Relaxed structures from a DFT study of the fcc Cu(111) / C54 TiSi2(001) junction

They can include metastable forms and reference structures, such as a clean host or a free molecule. Learned potentials proposed many of the starting structures, and made any amorphous part.

The stack (Cu65Si40Ti20), relaxed in r2SCAN under constraints:
125
Lattice="9.3369 0 0 -4.6684 8.0614 0 0 0 33" pbc="T T F"
Cu 5.372 0.195 6.5
Cu 2.859 0.815 6.5
Cu 0.345 1.435 6.5
Cu 7.168 2.056 6.5
Cu 4.654 2.676 6.5
Cu 2.14 3.296 6.5
Cu -0.373 3.916 6.5
Cu 6.45 4.536 6.5
Cu 3.936 5.156 6.5
Cu 1.422 5.776 6.5
Cu -1.092 6.396 6.5
Cu -3.605 7.016 6.5
Cu 3.218 7.636 6.5
Cu 1.425 0.404 8.53
Cu 8.248 1.024 8.53
Cu 5.734 1.644 8.53
Cu 3.221 2.265 8.53
Cu 0.707 2.885 8.53
Cu -1.807 3.505 8.53
Cu 5.016 4.125 8.53
Cu 2.502 4.745 8.53
Cu -0.011 5.365 8.53
Cu -2.525 5.985 8.53
Cu 4.298 6.605 8.53
Cu 1.784 7.225 8.53
Cu -0.73 7.845 8.53
Cu 4.338 1.235 10.542
Cu 1.773 1.839 10.548
Cu -0.75 2.498 10.544
Cu 1.046 4.326 10.545
Cu 5.354 5.534 10.547
Cu -2.165 7.436 10.537
Cu 4.661 8.043 10.543
Cu 6.822 0.594 10.564
Cu 6.096 3.088 10.566
Cu 3.559 3.698 10.568
Cu -1.446 4.967 10.572
Cu 2.872 6.176 10.551
Cu 0.35 6.822 10.562
Cu 2.949 0.862 12.52
Cu 0.262 1.471 12.531
Cu 1.432 5.768 12.543
Cu -3.587 6.934 12.516
Cu 5.411 0.199 12.634
Cu 7.169 2.033 12.593
Cu 4.655 2.703 12.608
Cu 2.07 3.276 12.58
Cu -0.379 3.945 12.639
Cu 6.476 4.547 12.606
Cu 3.911 5.118 12.64
Cu -1.081 6.464 12.604
Cu 3.264 7.596 12.593
Cu 1.433 0.406 14.282
Cu 5.711 1.721 14.619
Cu -1.83 3.432 14.613
Cu 2.384 4.69 14.627
Cu 0.013 5.449 14.603
Cu 1.823 7.138 14.604
Cu 3.953 0.022 14.731
Cu 8.234 0.792 14.738
Cu 3.059 2.362 14.66
Cu 0.516 2.733 14.74
Cu 5.121 4.174 14.652
Cu 4.479 6.51 14.662
Cu -2.337 6.134 14.752
Ti 1.417 0.398 16.726
Si 3.864 1.651 16.748
Si 6.07 3.093 16.695
Si 1.445 5.767 16.685
Si 3.647 7.19 16.75
Ti 6.095 0.399 16.834
Si -0.847 1.838 16.774
Si 1.482 3.186 16.787
Ti -0.915 4.438 16.825
Si 6.003 5.675 16.779
Si -0.975 7.038 16.773
Ti 3.747 4.42 16.851
Si 0.256 1.109 18.909
Ti 2.607 2.405 18.905
Ti 7.257 2.424 18.907
Ti 0.251 6.433 18.904
Ti 4.901 6.453 18.908
Si -2.085 7.75 18.908
Si 4.92 1.103 18.956
Si 0.273 3.708 18.956
Si 4.934 3.69 18.954
Si -2.106 5.151 18.954
Si 2.574 5.167 18.955
Si 2.591 7.753 18.956
Ti 3.75 0.394 21.086
Ti 8.426 0.403 21.087
Si 1.424 1.698 21.068
Si 6.095 1.699 21.084
Si -0.914 3.13 21.076
Si 3.752 3.129 21.079
Ti 1.421 4.433 21.098
Ti 6.087 4.425 21.097
Si -0.915 5.728 21.075
Si 3.756 5.729 21.08
Si -3.252 7.161 21.07
Si 1.413 7.159 21.083
Si 2.587 1.105 23.239
Si 7.255 1.105 23.239
Ti 0.253 2.414 23.239
Ti 4.921 2.414 23.239
Si -2.081 3.722 23.239
Si 2.587 3.722 23.239
Si 0.253 5.136 23.239
Si 4.921 5.136 23.239
Ti -2.081 6.444 23.239
Ti 2.587 6.444 23.239
Si -4.416 7.753 23.239
Si 0.253 7.753 23.239
Ti 1.42 0.398 25.382
Ti 6.088 0.398 25.382
Si -0.914 1.707 25.382
Si 3.754 1.707 25.382
Si 1.42 3.12 25.382
Si 6.088 3.12 25.382
Ti -0.914 4.429 25.382
Ti 3.754 4.429 25.382
Si -3.248 5.737 25.382
Si 1.42 5.737 25.382
Si -0.914 7.151 25.382
Si 3.754 7.151 25.382

The stack (Cu65Si40Ti20), relaxed in r2SCAN under constraints:
125
Lattice="9.3369 0 0 -4.6684 8.0614 0 0 0 33" pbc="T T F"
Cu 5.372 0.195 6.5
Cu 2.859 0.815 6.5
Cu 0.345 1.435 6.5
Cu 7.168 2.056 6.5
Cu 4.654 2.676 6.5
Cu 2.14 3.296 6.5
Cu -0.373 3.916 6.5
Cu 6.45 4.536 6.5
Cu 3.936 5.156 6.5
Cu 1.422 5.776 6.5
Cu -1.092 6.396 6.5
Cu -3.605 7.016 6.5
Cu 3.218 7.636 6.5
Cu 1.425 0.404 8.53
Cu 8.248 1.024 8.53
Cu 5.734 1.644 8.53
Cu 3.221 2.265 8.53
Cu 0.707 2.885 8.53
Cu -1.807 3.505 8.53
Cu 5.016 4.125 8.53
Cu 2.502 4.745 8.53
Cu -0.011 5.365 8.53
Cu -2.525 5.985 8.53
Cu 4.298 6.605 8.53
Cu 1.784 7.225 8.53
Cu -0.73 7.845 8.53
Cu 6.807 0.62 10.537
Cu -0.739 2.469 10.54
Cu 5.361 5.57 10.543
Cu -2.132 7.446 10.544
Cu 4.636 8.033 10.544
Cu 4.304 1.242 10.567
Cu 1.771 1.85 10.557
Cu 6.088 3.096 10.571
Cu 3.573 3.698 10.558
Cu 1.067 4.318 10.557
Cu -1.467 4.974 10.55
Cu 2.849 6.178 10.562
Cu 0.347 6.796 10.551
Cu 0.306 1.389 12.549
Cu -0.417 3.937 12.53
Cu -3.529 7.05 12.515
Cu 5.383 0.177 12.553
Cu 2.868 0.868 12.6
Cu 7.174 2.056 12.593
Cu 4.665 2.706 12.639
Cu 2.149 3.291 12.615
Cu 6.428 4.578 12.593
Cu 3.935 5.129 12.579
Cu 1.405 5.745 12.616
Cu -1.056 6.408 12.624
Cu 3.146 7.636 12.57
Cu 4.377 6.671 14.399
Cu 0.58 2.864 14.459
Cu 5.725 1.558 14.578
Cu -1.886 3.497 14.597
Cu -2.491 6.085 14.627
Cu -0.718 7.926 14.58
Cu 1.43 0.529 14.654
Cu 8.184 0.941 14.68
Cu 3.287 2.397 14.746
Cu 2.522 4.734 14.69
Cu -0.054 5.262 14.713
Cu 1.736 7.076 14.733
Cu 5.058 4.269 14.758
Si 3.726 1.245 16.743
Si -0.836 3.977 16.725
Si 3.714 3.968 16.73
Si 1.382 5.439 16.718
Si 6.095 0.119 16.751
Ti 1.423 2.629 16.819
Ti 6.109 2.734 16.834
Si 5.995 5.414 16.767
Ti -0.958 6.683 16.842
Ti 3.717 6.762 16.795
Si -3.235 7.969 16.928
Si 8.393 1.432 16.961
Ti 4.907 0.674 18.948
Ti -2.093 4.699 18.908
Ti 2.567 4.705 18.901
Ti 0.242 0.669 19.017
Si 2.589 1.954 18.963
Si 7.229 1.989 19.016
Si 0.243 3.41 18.968
Si 4.882 3.407 18.956
Si 0.259 5.998 18.959
Si 4.9 5.998 18.961
Si -2.086 7.416 19.01
Si 2.558 7.447 18.954
Si 1.418 1.394 21.125
Si 6.065 1.388 21.124
Ti -0.922 2.69 21.129
Ti 3.744 2.685 21.119
Si 1.416 3.993 21.099
Si 6.076 3.992 21.096
Si -0.933 5.414 21.098
Si 3.728 5.413 21.098
Ti -3.271 6.716 21.126
Ti 1.401 6.72 21.117
Si -0.922 8.017 21.123
Si 3.727 8.012 21.122
Ti 2.571 0.672 23.271
Ti 7.24 0.672 23.271
Si 0.237 1.98 23.271
Si 4.906 1.98 23.271
Si 2.571 3.394 23.271
Si 7.24 3.394 23.271
Ti 0.237 4.703 23.271
Ti 4.906 4.703 23.271
Si -2.097 6.011 23.271
Si 2.571 6.011 23.271
Si 0.237 7.425 23.271
Si 4.906 7.425 23.271
Si 3.739 1.379 25.414
Si 8.407 1.379 25.414
Ti 1.404 2.687 25.414
Ti 6.073 2.687 25.414
Si -0.93 3.996 25.414
Si 3.739 3.996 25.414
Si 1.404 5.41 25.414
Si 6.073 5.41 25.414
Ti -0.93 6.718 25.414
Ti 3.739 6.718 25.414
Si -3.264 8.026 25.414
Si 1.404 8.026 25.414

The stack (Cu65Si40Ti20), relaxed in r2SCAN under constraints:
125
Lattice="9.3369 0 0 -4.6684 8.0614 0 0 0 33" pbc="T T F"
Cu 5.372 0.195 6.5
Cu 2.859 0.815 6.5
Cu 0.345 1.435 6.5
Cu 7.168 2.056 6.5
Cu 4.654 2.676 6.5
Cu 2.14 3.296 6.5
Cu -0.373 3.916 6.5
Cu 6.45 4.536 6.5
Cu 3.936 5.156 6.5
Cu 1.422 5.776 6.5
Cu -1.092 6.396 6.5
Cu -3.605 7.016 6.5
Cu 3.218 7.636 6.5
Cu 1.425 0.404 8.53
Cu 8.248 1.024 8.53
Cu 5.734 1.644 8.53
Cu 3.221 2.265 8.53
Cu 0.707 2.885 8.53
Cu -1.807 3.505 8.53
Cu 5.016 4.125 8.53
Cu 2.502 4.745 8.53
Cu -0.011 5.365 8.53
Cu -2.525 5.985 8.53
Cu 4.298 6.605 8.53
Cu 1.784 7.225 8.53
Cu -0.73 7.845 8.53
Cu 6.788 0.608 10.539
Cu 1.787 1.868 10.547
Cu -0.756 2.478 10.534
Cu 3.569 3.714 10.549
Cu 5.389 5.561 10.538
Cu 2.857 6.162 10.543
Cu -2.149 7.445 10.535
Cu 4.296 1.22 10.557
Cu 6.098 3.092 10.563
Cu 1.06 4.317 10.566
Cu -1.461 4.955 10.57
Cu 0.353 6.811 10.562
Cu 4.652 8.046 10.56
Cu 0.338 1.528 12.521
Cu -3.515 6.978 12.534
Cu 3.126 7.594 12.527
Cu 5.341 0.2 12.634
Cu 2.822 0.856 12.592
Cu 7.166 1.998 12.598
Cu 4.648 2.688 12.551
Cu 2.173 3.336 12.64
Cu -0.401 3.91 12.603
Cu 6.457 4.51 12.643
Cu 4.005 5.178 12.577
Cu 1.429 5.75 12.607
Cu -1.085 6.428 12.594
Cu 4.651 8.052 14.285
Cu 4.257 1.317 14.611
Cu 6.069 3.003 14.608
Cu 3.7 3.768 14.635
Cu -1.427 5.026 14.618
Cu 0.373 6.733 14.623
Cu 6.796 0.374 14.734
Cu 1.606 1.947 14.668
Cu 0.959 4.281 14.653
Cu 5.564 5.723 14.745
Cu 3.023 6.094 14.664
Cu -2.152 7.662 14.74
Cu -0.916 2.324 14.751
Si 4.635 2.682 16.689
Si 0.01 5.358 16.696
Si 2.214 6.801 16.749
Ti 4.66 8.05 16.727
Si 2.43 1.258 16.752
Si 7.056 1.415 16.775
Si 0.076 2.772 16.781
Ti 6.994 4.012 16.826
Si 4.594 5.264 16.786
Si -2.411 6.611 16.773
Ti -0.016 8.052 16.835
Ti 2.331 4.029 16.851
Si 8.164 0.699 18.91
Ti 1.178 1.996 18.91
Ti 5.828 2.016 18.906
Ti -1.179 6.025 18.907
Ti 3.472 6.044 18.906
Si -3.514 7.34 18.91
Si 3.487 0.696 18.958
Si -1.152 3.298 18.955
Si 3.505 3.282 18.956
Si 5.805 4.741 18.956
Si 1.145 4.759 18.955
Si 1.159 7.347 18.957
Si -0.007 1.288 21.071
Si 4.666 1.29 21.085
Si 2.323 2.72 21.081
Si 6.994 2.721 21.076
Ti -0.008 4.024 21.098
Ti 4.658 4.016 21.099
Si -2.345 5.319 21.077
Si 2.327 5.32 21.081
Si -0.017 6.75 21.085
Si 4.655 6.751 21.069
Ti -2.348 8.046 21.088
Ti 2.328 8.055 21.088
Si 1.157 0.696 23.24
Si 5.826 0.696 23.24
Ti 3.492 2.005 23.24
Ti 8.16 2.005 23.24
Si 1.157 3.313 23.24
Si 5.826 3.313 23.24
Si -1.177 4.727 23.24
Si 3.492 4.727 23.24
Ti 1.157 6.035 23.24
Ti 5.826 6.035 23.24
Si -1.177 7.344 23.24
Si 3.492 7.344 23.24
Si 2.324 1.298 25.383
Si 6.993 1.298 25.383
Si -0.01 2.712 25.383
Si 4.659 2.712 25.383
Ti 2.324 4.02 25.383
Ti 6.993 4.02 25.383
Si -0.01 5.329 25.383
Si 4.659 5.329 25.383
Si -2.344 6.742 25.383
Si 2.324 6.742 25.383
Ti -0.01 8.051 25.383
Ti 4.659 8.051 25.383

The stack (Cu64Si40Ti20), relaxed in r2SCAN under constraints:
124
Lattice="9.3369 0 0 -4.6684 8.0614 0 0 0 33" pbc="T T F"
Cu 5.372 0.195 6.5
Cu 2.859 0.815 6.5
Cu 0.345 1.435 6.5
Cu 7.168 2.056 6.5
Cu 4.654 2.676 6.5
Cu 2.14 3.296 6.5
Cu -0.373 3.916 6.5
Cu 6.45 4.536 6.5
Cu 3.936 5.156 6.5
Cu 1.422 5.776 6.5
Cu -1.092 6.396 6.5
Cu -3.605 7.016 6.5
Cu 3.218 7.636 6.5
Cu 1.425 0.404 8.53
Cu 8.248 1.024 8.53
Cu 5.734 1.644 8.53
Cu 3.221 2.265 8.53
Cu 0.707 2.885 8.53
Cu -1.807 3.505 8.53
Cu 5.016 4.125 8.53
Cu 2.502 4.745 8.53
Cu -0.011 5.365 8.53
Cu -2.525 5.985 8.53
Cu 4.298 6.605 8.53
Cu 1.784 7.225 8.53
Cu -0.73 7.845 8.53
Cu 4.31 1.219 10.533
Cu 1.785 1.863 10.543
Cu -0.736 2.477 10.547
Cu 3.578 3.697 10.547
Cu -2.183 7.425 10.527
Cu 6.801 0.607 10.569
Cu 6.108 3.087 10.556
Cu 1.068 4.331 10.567
Cu -1.458 4.931 10.56
Cu 5.379 5.568 10.566
Cu 2.865 6.188 10.563
Cu 0.331 6.809 10.552
Cu 4.667 8.055 10.554
Cu 2.869 0.808 12.508
Cu -1.164 6.375 12.549
Cu 5.353 0.173 12.614
Cu 0.36 1.504 12.563
Cu 7.216 2.074 12.616
Cu 4.701 2.635 12.554
Cu 2.164 3.309 12.607
Cu -0.389 3.931 12.622
Cu 6.45 4.488 12.642
Cu 3.955 5.12 12.57
Cu 1.398 5.808 12.581
Cu -3.601 7.025 12.608
Cu 3.252 7.673 12.577
Cu 1.44 0.516 14.549
Cu 5.894 1.564 14.608
Cu 3.285 2.164 14.558
Cu 2.444 4.858 14.577
Cu -0.194 5.463 14.604
Cu 4.272 6.527 14.563
Cu 1.91 7.316 14.607
Cu -0.878 7.774 14.585
Cu 8.435 1.206 14.674
Cu 0.749 3.124 14.665
Cu 4.97 3.91 14.659
Cu -2.729 5.851 14.681
Ti -1.813 3.517 16.48
Si 2.883 0.814 16.617
Si 2.832 6.218 16.625
Si 7.418 0.753 16.673
Si 0.454 2.078 16.671
Si 5.102 2.272 16.666
Si 0.617 4.746 16.658
Si 5.263 4.964 16.666
Si -1.729 6.284 16.687
Ti 2.863 3.513 16.753
Ti 0.514 7.537 16.781
Ti -4.148 7.554 16.753
Ti 1.681 1.49 18.808
Ti 6.335 1.504 18.817
Si -0.672 2.817 18.768
Si 6.383 4.213 18.767
Ti -0.623 5.525 18.814
Ti 4.032 5.538 18.809
Si 4.011 0.22 18.872
Si 8.657 0.213 18.861
Si 4.029 2.806 18.862
Si 1.686 4.221 18.86
Si -2.951 6.817 18.864
Si 1.701 6.808 18.87
Si 0.52 0.78 20.976
Si 5.193 0.787 20.988
Si 2.849 2.212 20.988
Si 7.523 2.219 20.968
Ti 0.513 3.506 20.978
Ti 5.2 3.522 20.978
Si -1.81 4.81 20.966
Si 2.863 4.815 20.987
Si 0.519 6.241 20.988
Si 5.191 6.248 20.977
Ti -1.812 7.547 21.004
Ti 2.855 7.542 21.003
Si 1.689 0.19 23.141
Si 6.357 0.19 23.141
Ti -0.645 1.498 23.141
Ti 4.023 1.498 23.141
Si 1.689 2.807 23.141
Si 6.357 2.807 23.141
Si -0.645 4.221 23.141
Si 4.023 4.221 23.141
Ti -2.98 5.529 23.141
Ti 1.689 5.529 23.141
Si -0.645 6.838 23.141
Si 4.023 6.838 23.141
Si 2.856 0.792 25.284
Si 7.524 0.792 25.284
Si 0.522 2.205 25.284
Si 5.19 2.205 25.284
Ti -1.812 3.514 25.284
Ti 2.856 3.514 25.284
Si 0.522 4.822 25.284
Si 5.19 4.822 25.284
Si -1.812 6.236 25.284
Si 2.856 6.236 25.284
Ti -4.147 7.544 25.284
Ti 0.522 7.544 25.284

The stack (Cu64Si40Ti20), relaxed in r2SCAN under constraints:
124
Lattice="9.3369 0 0 -4.6684 8.0614 0 0 0 33" pbc="T T F"
Cu 5.372 0.195 6.5
Cu 2.859 0.815 6.5
Cu 0.345 1.435 6.5
Cu 7.168 2.056 6.5
Cu 4.654 2.676 6.5
Cu 2.14 3.296 6.5
Cu -0.373 3.916 6.5
Cu 6.45 4.536 6.5
Cu 3.936 5.156 6.5
Cu 1.422 5.776 6.5
Cu -1.092 6.396 6.5
Cu -3.605 7.016 6.5
Cu 3.218 7.636 6.5
Cu 1.425 0.404 8.53
Cu 8.248 1.024 8.53
Cu 5.734 1.644 8.53
Cu 3.221 2.265 8.53
Cu 0.707 2.885 8.53
Cu -1.807 3.505 8.53
Cu 5.016 4.125 8.53
Cu 2.502 4.745 8.53
Cu -0.011 5.365 8.53
Cu -2.525 5.985 8.53
Cu 4.298 6.605 8.53
Cu 1.784 7.225 8.53
Cu -0.73 7.845 8.53
Cu 6.831 0.612 10.522
Cu 4.31 1.223 10.537
Cu 6.085 3.074 10.542
Cu 1.048 4.341 10.534
Cu -1.467 4.948 10.538
Cu 0.325 6.794 10.531
Cu -2.178 7.432 10.521
Cu 0.007 0.027 10.579
Cu 1.767 1.851 10.566
Cu -0.705 2.47 10.606
Cu 3.594 3.737 10.582
Cu 5.345 5.588 10.553
Cu 2.892 6.192 10.574
Cu 5.461 0.128 12.508
Cu 2.879 0.797 12.538
Cu 2.105 3.343 12.506
Cu 6.385 4.533 12.512
Cu 1.457 5.808 12.527
Cu 7.142 2.071 12.573
Cu 4.644 2.592 12.6
Cu -0.438 4.01 12.614
Cu -1.171 6.425 12.567
Cu -3.583 7.03 12.565
Cu 3.269 7.707 12.569
Cu 3.966 5.192 12.817
Cu 0.404 1.48 12.877
Cu 4.512 0.763 14.533
Cu 2.428 2.109 14.539
Cu 2.246 4.684 14.541
Cu 0.066 6.015 14.536
Cu 7.059 3.545 14.609
Cu 4.579 7.499 14.649
Cu 8.021 1.415 14.727
Cu 5.793 5.512 14.678
Cu 2.072 7.396 14.685
Cu -2.238 7.546 14.692
Cu 0.197 3.345 14.802
Cu 4.509 3.466 14.807
Ti 1.071 1.428 16.645
Ti 5.786 1.489 16.642
Ti 3.467 5.518 16.641
Si 8.035 0.099 16.669
Si 3.467 0.19 16.669
Si -1.208 2.777 16.676
Si 3.37 2.753 16.695
Si 1.161 4.228 16.701
Si 5.775 4.179 16.67
Ti -1.252 5.468 16.652
Si -3.52 6.825 16.659
Si 1.034 6.784 16.673
Si 2.266 0.736 18.812
Si 6.92 0.746 18.815
Si -0.064 2.164 18.817
Si 4.595 2.18 18.813
Ti 2.264 3.473 18.843
Ti 6.933 3.469 18.803
Si -0.069 4.761 18.819
Si 4.594 4.776 18.812
Si -2.396 6.201 18.818
Si 2.255 6.209 18.81
Ti -0.076 7.503 18.826
Ti 4.596 7.501 18.794
Si 1.095 0.155 20.957
Si 5.767 0.155 20.965
Ti 3.431 1.456 20.964
Ti 8.099 1.455 20.963
Si 1.092 2.755 20.97
Si 5.765 2.755 20.96
Si -1.238 4.186 20.962
Si 3.438 4.188 20.968
Ti 1.098 5.485 20.966
Ti 5.766 5.487 20.963
Si -1.24 6.786 20.966
Si 3.43 6.786 20.956
Si -0.072 0.748 23.119
Si 4.597 0.748 23.119
Si 2.262 2.162 23.119
Si 6.931 2.162 23.119
Ti -0.072 3.47 23.119
Ti 4.597 3.47 23.119
Si -2.406 4.779 23.119
Si 2.262 4.779 23.119
Si -0.072 6.193 23.119
Si 4.597 6.193 23.119
Ti -2.406 7.501 23.119
Ti 2.262 7.501 23.119
Si 3.429 0.147 25.262
Si 8.098 0.147 25.262
Ti 1.095 1.455 25.262
Ti 5.764 1.455 25.262
Si -1.239 2.763 25.262
Si 3.429 2.763 25.262
Si 1.095 4.177 25.262
Si 5.764 4.177 25.262
Ti -1.239 5.486 25.262
Ti 3.429 5.486 25.262
Si -3.573 6.794 25.262
Si 1.095 6.794 25.262

The stack (Cu64Si40Ti20), relaxed in r2SCAN under constraints:
124
Lattice="9.3369 0 0 -4.6684 8.0614 0 0 0 33" pbc="T T F"
Cu 5.372 0.195 6.5
Cu 2.859 0.815 6.5
Cu 0.345 1.435 6.5
Cu 7.168 2.056 6.5
Cu 4.654 2.676 6.5
Cu 2.14 3.296 6.5
Cu -0.373 3.916 6.5
Cu 6.45 4.536 6.5
Cu 3.936 5.156 6.5
Cu 1.422 5.776 6.5
Cu -1.092 6.396 6.5
Cu -3.605 7.016 6.5
Cu 3.218 7.636 6.5
Cu 1.425 0.404 8.53
Cu 8.248 1.024 8.53
Cu 5.734 1.644 8.53
Cu 3.221 2.265 8.53
Cu 0.707 2.885 8.53
Cu -1.807 3.505 8.53
Cu 5.016 4.125 8.53
Cu 2.502 4.745 8.53
Cu -0.011 5.365 8.53
Cu -2.525 5.985 8.53
Cu 4.298 6.605 8.53
Cu 1.784 7.225 8.53
Cu -0.73 7.845 8.53
Cu -0.741 2.469 10.523
Cu 6.09 3.068 10.527
Cu 1.127 4.33 10.535
Cu -1.46 4.924 10.528
Cu 5.359 5.613 10.542
Cu -2.186 7.425 10.536
Cu 9.326 0.007 10.569
Cu 6.774 0.568 10.571
Cu 4.306 1.19 10.56
Cu 1.793 1.869 10.564
Cu 3.601 3.712 10.582
Cu 2.88 6.196 10.577
Cu 0.332 6.784 10.579
Cu 2.845 0.778 12.541
Cu 7.16 2 12.524
Cu -0.255 3.96 12.479
Cu 6.337 4.549 12.492
Cu -1.195 6.321 12.541
Cu 0.327 1.521 12.563
Cu 4.686 2.587 12.563
Cu 3.987 5.202 12.645
Cu 1.492 5.789 12.606
Cu 3.263 7.672 12.624
Cu 5.299 0.069 12.745
Cu 2.224 3.278 12.675
Cu -3.627 7.077 12.671
Cu -1.774 3.624 14.257
Cu 1.313 0.645 14.588
Cu 5.913 1.49 14.644
Cu 3.359 2.005 14.63
Cu 2.617 4.805 14.6
Cu -0.033 5.519 14.557
Cu -1.248 7.569 14.636
Cu 8.34 1.26 14.694
Cu 0.696 3.159 14.703
Cu 4.982 3.776 14.684
Cu -3.018 5.777 14.698
Cu 2.129 7.237 14.715
Si 2.664 0.696 16.645
Ti 4.936 7.379 16.632
Si 7.268 0.643 16.666
Si 0.286 1.958 16.663
Si 4.903 2.148 16.67
Ti 7.303 3.386 16.677
Si 0.39 4.661 16.706
Si 5.022 4.767 16.747
Si 2.563 6.019 16.714
Si -1.932 6.178 16.692
Ti 0.329 7.43 16.717
Ti 2.636 3.376 16.769
Si 3.804 0.087 18.848
Si 8.473 0.067 18.823
Ti 1.481 1.373 18.826
Ti 6.136 1.374 18.812
Si -0.849 2.661 18.832
Si 6.151 4.098 18.85
Ti -0.854 5.394 18.834
Ti 3.812 5.415 18.85
Si -3.183 6.719 18.825
Si 3.82 2.678 18.884
Si 1.468 4.102 18.887
Si 1.476 6.692 18.862
Si 0.307 0.656 20.983
Si 4.982 0.659 20.991
Si 2.637 2.086 21.001
Si 7.308 2.09 20.981
Ti 0.302 3.383 21.008
Ti 4.98 3.396 21.006
Si -2.021 4.688 20.993
Si 2.646 4.69 21.007
Si 0.306 6.119 20.998
Si 4.986 6.126 20.99
Ti -2.025 7.424 20.995
Ti 2.646 7.418 20.997
Si 1.477 0.065 23.152
Si 6.146 0.065 23.152
Ti 3.811 1.374 23.152
Ti 8.48 1.374 23.152
Si 1.477 2.682 23.152
Si 6.146 2.682 23.152
Si -0.857 4.096 23.152
Si 3.811 4.096 23.152
Ti 1.477 5.404 23.152
Ti 6.146 5.404 23.152
Si -0.857 6.713 23.152
Si 3.811 6.713 23.152
Si 2.644 0.667 25.295
Si 7.313 0.667 25.295
Si 0.31 2.081 25.295
Si 4.979 2.081 25.295
Ti 2.644 3.389 25.295
Ti 7.313 3.389 25.295
Si 0.31 4.698 25.295
Si 4.979 4.698 25.295
Si -2.024 6.111 25.295
Si 2.644 6.111 25.295
Ti 0.31 7.42 25.295
Ti 4.979 7.42 25.295

The stack (Cu63Si40Ti20), relaxed in r2SCAN under constraints:
123
Lattice="9.3369 0 0 -4.6684 8.0614 0 0 0 33" pbc="T T F"
Cu 5.372 0.195 6.5
Cu 2.859 0.815 6.5
Cu 0.345 1.435 6.5
Cu 7.168 2.056 6.5
Cu 4.654 2.676 6.5
Cu 2.14 3.296 6.5
Cu -0.373 3.916 6.5
Cu 6.45 4.536 6.5
Cu 3.936 5.156 6.5
Cu 1.422 5.776 6.5
Cu -1.092 6.396 6.5
Cu -3.605 7.016 6.5
Cu 3.218 7.636 6.5
Cu 1.425 0.404 8.53
Cu 8.248 1.024 8.53
Cu 5.734 1.644 8.53
Cu 3.221 2.265 8.53
Cu 0.707 2.885 8.53
Cu -1.807 3.505 8.53
Cu 5.016 4.125 8.53
Cu 2.502 4.745 8.53
Cu -0.011 5.365 8.53
Cu -2.525 5.985 8.53
Cu 4.298 6.605 8.53
Cu 1.784 7.225 8.53
Cu -0.73 7.845 8.53
Cu 4.3 1.206 10.547
Cu 6.078 3.08 10.545
Cu 3.552 3.7 10.523
Cu 5.392 5.557 10.518
Cu 2.873 6.207 10.542
Cu 0.346 6.816 10.531
Cu -2.143 7.428 10.538
Cu 6.825 0.597 10.564
Cu 1.78 1.851 10.575
Cu -0.723 2.466 10.592
Cu 1.053 4.329 10.568
Cu -1.466 4.94 10.583
Cu 4.673 8.049 10.558
Cu 4.577 2.643 12.532
Cu 3.964 5.144 12.483
Cu 1.452 5.848 12.53
Cu -3.51 6.96 12.527
Cu 5.371 0.185 12.606
Cu 2.872 0.776 12.601
Cu 0.36 1.42 12.644
Cu 7.126 2.066 12.572
Cu 2.134 3.326 12.612
Cu 6.401 4.464 12.626
Cu -1.032 6.415 12.59
Cu 3.306 7.666 12.633
Cu -0.43 3.954 12.661
Cu 2.568 4.943 14.515
Cu 4.524 6.43 14.514
Cu 1.48 0.146 14.627
Cu 5.534 1.679 14.56
Cu 0.704 2.928 14.562
Cu 4.824 3.978 14.588
Cu 0.251 5.619 14.635
Cu -2.227 5.706 14.572
Cu 1.949 7.509 14.636
Cu 8.102 1.423 14.671
Cu 3.033 2.106 14.664
Ti -0.546 7.8 16.444
Si 6.532 1.012 16.573
Si 1.877 1.19 16.638
Si -0.464 2.54 16.632
Si 4.268 2.516 16.578
Ti 6.548 3.791 16.582
Si 4.188 5.163 16.582
Si 1.742 6.396 16.612
Si -2.963 6.549 16.6
Ti 1.851 3.813 16.705
Si -0.563 5.068 16.687
Ti 4.152 7.854 16.661
Si 3.024 0.478 18.716
Ti 5.356 1.789 18.737
Ti 2.99 5.812 18.749
Si 0.637 7.142 18.713
Si 7.657 0.49 18.777
Ti 0.676 1.795 18.769
Si -1.669 3.083 18.781
Si 3.04 3.071 18.797
Si 0.64 4.532 18.81
Si 5.342 4.538 18.753
Ti -1.693 5.843 18.773
Si -4.01 7.128 18.787
Si -0.502 1.075 20.92
Si 4.172 1.08 20.9
Si 1.839 2.515 20.917
Si 6.495 2.509 20.913
Ti -0.508 3.805 20.933
Ti 4.172 3.815 20.925
Si -2.839 5.109 20.915
Si 1.835 5.11 20.919
Si -0.499 6.542 20.908
Si 4.158 6.539 20.916
Ti -2.829 7.846 20.91
Ti 1.823 7.837 20.908
Si 0.667 0.487 23.072
Si 5.335 0.487 23.072
Ti 3.001 1.795 23.072
Ti 7.669 1.795 23.072
Si 0.667 3.104 23.072
Si 5.335 3.104 23.072
Si -1.668 4.518 23.072
Si 3.001 4.518 23.072
Ti 0.667 5.826 23.072
Ti 5.335 5.826 23.072
Si -1.668 7.135 23.072
Si 3.001 7.135 23.072
Si 1.834 1.088 25.214
Si 6.502 1.088 25.214
Si -0.501 2.502 25.214
Si 4.168 2.502 25.214
Ti 1.834 3.811 25.214
Ti 6.502 3.811 25.214
Si -0.501 5.119 25.214
Si 4.168 5.119 25.214
Si -2.835 6.533 25.214
Si 1.834 6.533 25.214
Ti -0.501 7.841 25.214
Ti 4.168 7.841 25.214
